Relaxed surfaces of LaMo6Se8 (R-3)

Miller indices refer to the conventional cell with roughly a = 9.6 Å, c = 12.1 Å. A slab's termination, or an adsorbate's site, needn't be the most stable one. Unless it was free, the lattice is the bulk crystal's, which may come from another functional.

A (10-11) slab with OH added as an adsorbate (1 H, 4 La, 24 Mo, 1 O and 32 Se atoms), relaxed in r2SCAN with the first 45 atoms held:
62
Lattice="6.8373 0 0 0.2666 13.672 0 0 0 29.3095" pbc="T T F"
Se 5.204 3.041 7.248
Se 5.265 9.616 7.377
Se 1.973 2.161 7.72
La 6.56 0.625 8.149
Mo 3.174 4.233 8.238
Se 1.838 8.541 8.176
Mo 3.143 10.645 8.214
Se 4.302 12.942 8.228
Se 4.593 6.268 8.396
Se 1.074 5.353 9.114
Se 1.057 11.812 9.061
Mo 3.946 1.928 9.323
Mo 4.074 8.629 9.469
Mo 5.429 4.155 9.608
Mo 5.411 10.904 9.567
Mo 1.838 3.134 10.237
Mo 1.905 9.763 10.404
Mo 3.246 5.372 10.541
Mo 3.235 12.096 10.489
Se 6.182 1.876 10.8
Se 6.272 8.729 10.83
Se 2.661 0.999 11.469
Mo 4.105 3.147 11.715
Se 2.897 7.806 11.745
Se 5.453 12.199 11.721
Mo 4.233 9.998 11.787
Se 5.415 5.284 11.853
Se 1.946 4.379 12.551
Se 2.013 11.195 12.584
La 0.327 7.091 13.268
La 0.073 0.007 13.542
Se 5.491 9.574 14.226
Se 5.291 2.719 14.258
Se 1.822 1.814 14.957
Mo 3.271 10.771 15.023
Mo 3.132 3.951 15.095
Se 2.05 8.571 15.089
Se 4.607 12.964 15.065
Se 4.577 6.098 15.341
Se 1.056 5.222 16.01
Se 1.232 12.04 15.979
Mo 3.992 1.725 16.269
Mo 4.269 8.674 16.321
Mo 5.599 11.006 16.405
Mo 5.4 3.964 16.573
Mo 1.824 2.961 17.195
Mo 2.075 9.859 17.236
Mo 3.432 12.13 17.353
Mo 3.249 5.2 17.455
Se 6.155 1.763 17.735
Se 6.441 8.827 17.733
Se 2.709 0.864 18.44
Se 3.15 7.805 18.519
Mo 4.083 2.954 18.591
Mo 4.369 10.087 18.589
Se 5.681 12.182 18.645
Se 5.362 5.072 18.909
Se 2.247 11.116 19.44
Se 1.996 4.147 19.504
La 0.682 6.873 19.802
O 0.448 7.445 21.795
H 0.397 7.74 22.704

A (10-11) slab (4 La, 24 Mo and 32 Se atoms), relaxed in HSE06+D4 with the first 45 atoms held:
60
Lattice="6.8373 0 0 0.2666 13.672 0 0 0 29.3095" pbc="T T F"
Se 5.204 3.041 7.248
Se 5.265 9.616 7.377
Se 1.973 2.161 7.72
La 6.56 0.625 8.149
Mo 3.174 4.233 8.238
Se 1.838 8.541 8.176
Mo 3.143 10.645 8.214
Se 4.302 12.942 8.228
Se 4.593 6.268 8.396
Se 1.074 5.353 9.114
Se 1.057 11.812 9.061
Mo 3.946 1.928 9.323
Mo 4.074 8.629 9.469
Mo 5.429 4.155 9.608
Mo 5.411 10.904 9.567
Mo 1.838 3.134 10.237
Mo 1.905 9.763 10.404
Mo 3.246 5.372 10.541
Mo 3.235 12.096 10.489
Se 6.182 1.876 10.8
Se 6.272 8.729 10.83
Se 2.661 0.999 11.469
Mo 4.105 3.147 11.715
Se 2.897 7.806 11.745
Se 5.453 12.199 11.721
Mo 4.233 9.998 11.787
Se 5.415 5.284 11.853
Se 1.946 4.379 12.551
Se 2.013 11.195 12.584
La 0.327 7.091 13.268
La 0.073 0.007 13.542
Se 5.491 9.574 14.226
Se 5.291 2.719 14.258
Se 1.822 1.814 14.957
Mo 3.271 10.771 15.023
Mo 3.132 3.951 15.095
Se 2.05 8.571 15.089
Se 4.607 12.964 15.065
Se 4.577 6.098 15.341
Se 1.056 5.222 16.01
Se 1.232 12.04 15.979
Mo 3.992 1.725 16.269
Mo 4.269 8.674 16.321
Mo 5.599 11.006 16.405
Mo 5.4 3.964 16.573
Mo 1.814 2.945 17.173
Mo 2.089 9.868 17.206
Mo 3.429 12.126 17.302
Mo 3.286 5.161 17.451
Se 6.152 1.749 17.674
Se 6.432 8.973 17.733
Se 2.651 0.835 18.375
Mo 4.057 2.875 18.531
Se 3.185 7.839 18.534
La 0.663 6.466 18.586
Mo 4.344 10.135 18.57
Se 5.668 12.218 18.581
Se 5.253 4.946 19.033
Se 2.219 11.146 19.365
Se 2.031 4.067 19.497

A (10-11) slab with OH added as an adsorbate (1 H, 4 La, 24 Mo, 1 O and 32 Se atoms), relaxed in HSE06+D4 with the first 45 atoms held:
62
Lattice="6.8373 0 0 0.2666 13.672 0 0 0 29.3095" pbc="T T F"
Se 5.204 3.041 7.248
Se 5.265 9.616 7.377
Se 1.973 2.161 7.72
La 6.56 0.625 8.149
Mo 3.174 4.233 8.238
Se 1.838 8.541 8.176
Mo 3.143 10.645 8.214
Se 4.302 12.942 8.228
Se 4.593 6.268 8.396
Se 1.074 5.353 9.114
Se 1.057 11.812 9.061
Mo 3.946 1.928 9.323
Mo 4.074 8.629 9.469
Mo 5.429 4.155 9.608
Mo 5.411 10.904 9.567
Mo 1.838 3.134 10.237
Mo 1.905 9.763 10.404
Mo 3.246 5.372 10.541
Mo 3.235 12.096 10.489
Se 6.182 1.876 10.8
Se 6.272 8.729 10.83
Se 2.661 0.999 11.469
Mo 4.105 3.147 11.715
Se 2.897 7.806 11.745
Se 5.453 12.199 11.721
Mo 4.233 9.998 11.787
Se 5.415 5.284 11.853
Se 1.946 4.379 12.551
Se 2.013 11.195 12.584
La 0.327 7.091 13.268
La 0.073 0.007 13.542
Se 5.491 9.574 14.226
Se 5.291 2.719 14.258
Se 1.822 1.814 14.957
Mo 3.271 10.771 15.023
Mo 3.132 3.951 15.095
Se 2.05 8.571 15.089
Se 4.607 12.964 15.065
Se 4.577 6.098 15.341
Se 1.056 5.222 16.01
Se 1.232 12.04 15.979
Mo 3.992 1.725 16.269
Mo 4.269 8.674 16.321
Mo 5.599 11.006 16.405
Mo 5.4 3.964 16.573
Mo 1.844 2.964 17.168
Mo 2.075 9.86 17.2
Mo 3.432 12.116 17.316
Mo 3.256 5.187 17.428
Se 6.146 1.762 17.712
Se 6.432 8.859 17.7
Se 2.724 0.859 18.396
Se 3.16 7.817 18.473
Mo 4.083 2.945 18.56
Mo 4.359 10.098 18.565
Se 5.683 12.174 18.598
Se 5.339 5.051 18.885
Se 2.232 11.105 19.374
Se 2.009 4.133 19.453
La 0.683 6.837 19.658
O 0.495 7.459 21.631
H 0.461 7.753 22.539
